Relaxed crystal structures

Hg5SeS4 (R3m), relaxed in r2SCAN+rVV10:
{"group": "R3m", "cell": {"a": 4.2, "c": 51.552}, "sites": [["Hg", "3a", 0, 0, 0], ["Hg", "3a", 0, 0, 0.1963], ["Hg", "3a", 0, 0, 0.3986], ["Hg", "3a", 0, 0, 0.5952], ["Hg", "3a", 0, 0, 0.7974], ["Se", "3a", 0, 0, 0.6468], ["S", "3a", 0, 0, 0.0492], ["S", "3a", 0, 0, 0.2459], ["S", "3a", 0, 0, 0.4481], ["S", "3a", 0, 0, 0.847]]}

Hg5SeS4 (R3m), relaxed in r2SCAN:
{"group": "R3m", "cell": {"a": 4.225, "c": 51.843}, "sites": [["Hg", "3a", 0, 0, 0], ["Hg", "3a", 0, 0, 0.1964], ["Hg", "3a", 0, 0, 0.3986], ["Hg", "3a", 0, 0, 0.5953], ["Hg", "3a", 0, 0, 0.7975], ["Se", "3a", 0, 0, 0.6469], ["S", "3a", 0, 0, 0.0492], ["S", "3a", 0, 0, 0.246], ["S", "3a", 0, 0, 0.4482], ["S", "3a", 0, 0, 0.8471]]}

Cd5TeS4 (R3m), relaxed in r2SCAN+rVV10:
{"group": "R3m", "cell": {"a": 4.226, "c": 51.9}, "sites": [["Cd", "3a", 0, 0, 0], ["Cd", "3a", 0, 0, 0.1909], ["Cd", "3a", 0, 0, 0.3967], ["Cd", "3a", 0, 0, 0.5883], ["Cd", "3a", 0, 0, 0.7938], ["Te", "3a", 0, 0, 0.6425], ["S", "3a", 0, 0, 0.0485], ["S", "3a", 0, 0, 0.2399], ["S", "3a", 0, 0, 0.4456], ["S", "3a", 0, 0, 0.8427]]}

Zn5SeS4 (R3m), relaxed in r2SCAN+rVV10:
{"group": "R3m", "cell": {"a": 3.834, "c": 46.981}, "sites": [["Zn", "3a", 0, 0, 0], ["Zn", "3a", 0, 0, 0.1964], ["Zn", "3a", 0, 0, 0.3986], ["Zn", "3a", 0, 0, 0.5952], ["Zn", "3a", 0, 0, 0.7975], ["Se", "3a", 0, 0, 0.6471], ["S", "3a", 0, 0, 0.0493], ["S", "3a", 0, 0, 0.2459], ["S", "3a", 0, 0, 0.4482], ["S", "3a", 0, 0, 0.847]]}

Zn5TeS4 (R3m), relaxed in r2SCAN+rVV10:
{"group": "R3m", "cell": {"a": 3.898, "c": 47.805}, "sites": [["Zn", "3a", 0, 0, 0], ["Zn", "3a", 0, 0, 0.1906], ["Zn", "3a", 0, 0, 0.3964], ["Zn", "3a", 0, 0, 0.5878], ["Zn", "3a", 0, 0, 0.7935], ["Te", "3a", 0, 0, 0.6426], ["S", "3a", 0, 0, 0.0481], ["S", "3a", 0, 0, 0.2393], ["S", "3a", 0, 0, 0.4451], ["S", "3a", 0, 0, 0.8422]]}
